Relaxed point defects in Ga7Te10 (R32)

Each is one defect in a periodic cell, named by the atoms that it adds and removes. Nearby atoms may have rearranged, and its site needn't be the most stable one. Unless it was free, the lattice is the bulk crystal's, which may come from another functional.

Ge in place of one Te atom (Ga28GeTe39, charge -2), relaxed in r2SCAN+rVV10:
68
Lattice="-7.1944 -12.461 0 -14.3887 0 0 0 -8.3073 -11.9242" pbc="T T T"
Te -14.39 -16.616 -11.907
Te -4.274 -15.64 -11.886
Te -5.921 -8.324 -11.909
Te -17.284 -19.113 -10.826
Ga -14.628 -19.015 -10.773
Te -10.784 -17.875 -10.816
Ga -16.364 -15.211 -10.773
Te -15.115 -12.875 -10.802
Ga -12.18 -15.623 -10.749
Ga -14.374 -8.271 -10.689
Ga -2.955 -11.438 -10.501
Ga -10.219 -9.299 -10.459
Ga -8.445 -16.636 -10.418
Te -12.628 -10.037 -9.671
Te -2.363 -8.98 -9.665
Te -20.98 -18.359 -9.608
Te -8.448 -14.554 -8.971
Te -4.733 -12.461 -8.952
Te -8.443 -10.351 -8.938
Te -12.585 -14.9 -8.253
Te -16.761 -15.966 -8.228
Te -6.583 -6.541 -8.237
Ga -17.32 -13.498 -7.448
Ga -8.416 -8.278 -7.426
Ga -14.35 -16.578 -7.203
Ga -10.118 -15.446 -7.134
Te -15.095 -12.062 -7.092
Ga -16.332 -9.706 -7.121
Ga -12.177 -9.371 -7.1
Te -10.784 -7.092 -7.086
Ga -14.642 -5.857 -7.053
Te -2.863 -5.732 -7.033
Te -11.419 -11.599 -5.986
Te -4.205 -9.261 -5.951
Te -14.37 -8.318 -5.992
Te -7.178 -12.519 -5.934
Te -13.119 -4.15 -5.883
Te -17.972 -13.706 -4.872
Ga -5.018 -11.463 -4.854
Ga -7.729 -14.993 -4.807
Ga -9.145 -11.149 -4.827
Te -7.932 -8.762 -4.844
Ge -10.186 -14.747 -4.744
Ga -7.161 -4.186 -4.731
Ga -15.612 -12.516 -4.508
Ga -10.137 -7.302 -4.501
Ga -3.024 -4.766 -4.476
Te -13.761 -14.233 -3.691
Te -5.411 -5.916 -3.743
Te -9.561 -4.836 -3.711
Te -15.586 -10.444 -2.989
Te -11.917 -8.367 -2.997
Te -15.744 -6.179 -2.983
Te -9.548 -11.824 -2.263
Te -5.411 -10.753 -2.294
Te -13.738 -2.391 -2.298
Ga -17.389 -11.479 -1.49
Ga -10.115 -9.373 -1.46
Ga -15.556 -4.125 -1.495
Ga -7.162 -12.498 -1.233
Ga -9.139 -5.586 -1.171
Ga -4.968 -5.175 -1.237
Te -3.561 -2.916 -1.164
Ga -7.416 -1.771 -1.165
Te -7.9 -7.926 -1.105
Te -10.064 -1.662 -1.114
Te -11.45 -5.166 -0.083
Te -7.165 -4.176 -0.053

Ge in place of one Te atom (Ga28GeTe39), relaxed in r2SCAN+rVV10:
68
Lattice="-7.1944 -12.461 0 -14.3887 0 0 0 -8.3073 -11.9242" pbc="T T T"
Te -14.469 -16.528 -11.876
Te -4.327 -15.595 -11.818
Ga -14.662 -19.093 -10.961
Te -17.371 -19.099 -10.8
Te -10.831 -17.87 -10.836
Ga -12.232 -15.613 -10.786
Te -15.137 -12.834 -10.768
Ga -16.411 -15.162 -10.728
Ga -14.368 -8.285 -10.658
Ga -10.246 -9.286 -10.467
Ga -8.472 -16.654 -10.449
Ga -2.957 -11.409 -10.421
Te -21.002 -18.35 -9.608
Te -12.643 -10.054 -9.627
Te -2.372 -8.958 -9.613
Te -8.37 -10.296 -9.026
Te -8.431 -14.58 -8.943
Te -4.717 -12.419 -8.851
Te -6.581 -6.601 -8.397
Te -16.76 -15.959 -8.198
Te -12.627 -14.903 -8.242
Ga -8.406 -8.257 -7.466
Ga -10.214 -15.619 -7.425
Ga -17.292 -13.502 -7.386
Ga -14.348 -16.705 -7.272
Ga -16.296 -9.728 -7.091
Ga -12.176 -9.322 -7.105
Te -10.777 -7.074 -7.1
Ga -14.636 -5.903 -7.075
Te -15.055 -12.069 -7.029
Te -2.894 -5.805 -7.045
Te -11.405 -11.518 -5.961
Te -7.171 -12.466 -5.937
Te -14.36 -8.311 -5.946
Te -13.115 -4.166 -5.914
Te -4.037 -9.266 -5.711
Te -7.909 -8.707 -4.866
Te -10.1 -14.94 -4.843
Ga -7.454 -14.872 -4.799
Te -17.942 -13.73 -4.804
Ga -4.971 -11.495 -4.801
Ga -9.138 -11.054 -4.796
Ga -7.178 -4.3 -4.806
Ga -15.512 -12.67 -4.474
Ga -10.153 -7.297 -4.51
Ga -3.025 -5.126 -4.468
Te -13.744 -14.424 -3.737
Te -5.406 -5.945 -3.663
Te -9.557 -4.854 -3.715
Te -11.938 -8.329 -2.987
Te -15.65 -6.166 -2.928
Te -15.295 -10.742 -2.668
Te -5.427 -10.703 -2.295
Te -13.803 -2.379 -2.265
Te -9.544 -11.791 -2.25
Ga -10.136 -9.332 -1.469
Ga -17.491 -11.549 -1.4
Ga -15.656 -4.081 -1.434
Ga -7.164 -12.441 -1.207
Ga -9.165 -5.548 -1.156
Te -7.919 -7.891 -1.103
Ga -5.027 -5.13 -1.139
Te -3.633 -2.87 -1.075
Te -10.176 -1.715 -1.096
Ga -7.456 -1.665 -1.13
Ge -13.47 -11.92 -0.948
Te -11.456 -5.129 -0.029
Te -7.221 -4.116 -0.024

Ge in place of one Te atom (Ga28GeTe39, charge -1, atomic moments summing to 0.5 μB), relaxed in r2SCAN+rVV10:
68
Lattice="-7.1944 -12.461 0 -14.3887 0 0 0 -8.3073 -11.9242" pbc="T T T"
Te -14.389 -16.602 -11.872
Te -18.596 -15.65 -11.911
Te -11.421 -13.384 -11.895
Te -17.29 -19.15 -10.801
Ga -14.662 -19.033 -10.761
Te -10.782 -17.834 -10.81
Ga -12.186 -15.589 -10.768
Te -15.087 -12.804 -10.775
Ga -16.334 -15.171 -10.737
Ga -14.367 -8.423 -10.686
Ga -8.399 -16.657 -10.439
Ga -2.961 -11.403 -10.434
Ga -10.366 -9.43 -10.435
Te -20.993 -18.428 -9.657
Ge -12.639 -9.847 -9.683
Te -2.403 -8.948 -9.652
Te -8.394 -10.322 -9.001
Te -8.406 -14.571 -8.941
Te -4.741 -12.494 -8.946
Te -16.753 -15.949 -8.212
Te -12.602 -14.878 -8.229
Te -6.592 -6.541 -8.233
Ga -8.455 -8.284 -7.464
Ga -10.186 -15.616 -7.422
Ga -17.321 -13.483 -7.423
Ga -12.255 -9.418 -7.308
Ga -14.365 -16.609 -7.189
Te -15.1 -12.039 -7.081
Ga -16.346 -9.686 -7.115
Te -10.816 -7.121 -7.091
Ga -14.601 -5.943 -7.111
Te -2.867 -5.798 -7.049
Te -11.444 -11.536 -5.991
Te -4.26 -9.286 -5.997
Te -14.371 -8.332 -5.967
Te -13.105 -4.167 -5.964
Te -7.19 -12.462 -5.938
Te -17.966 -13.692 -4.852
Te -7.936 -8.721 -4.864
Te -10.074 -14.951 -4.839
Ga -7.42 -14.869 -4.814
Ga -5 -11.451 -4.798
Ga -9.195 -11.056 -4.841
Ga -7.176 -4.135 -4.718
Ga -15.603 -12.481 -4.49
Ga -10.164 -7.292 -4.529
Ga -3.002 -5.131 -4.473
Te -13.75 -14.203 -3.682
Te -5.419 -5.885 -3.69
Te -9.558 -4.834 -3.701
Te -15.631 -10.412 -2.976
Te -11.938 -8.283 -2.962
Te -15.601 -6.165 -2.953
Te -9.605 -11.779 -2.293
Te -5.418 -10.737 -2.265
Te -13.775 -2.352 -2.282
Ga -10.137 -9.325 -1.468
Ga -15.586 -4.084 -1.452
Ga -17.396 -11.49 -1.446
Ga -7.237 -12.424 -1.218
Ga -9.158 -5.551 -1.152
Te -7.906 -7.892 -1.109
Ga -4.98 -5.166 -1.15
Te -3.58 -2.911 -1.108
Te -10.045 -1.667 -1.148
Ga -7.417 -1.728 -1.147
Te -13.102 -12.422 -0.019
Te -7.178 -4.15 -0.029
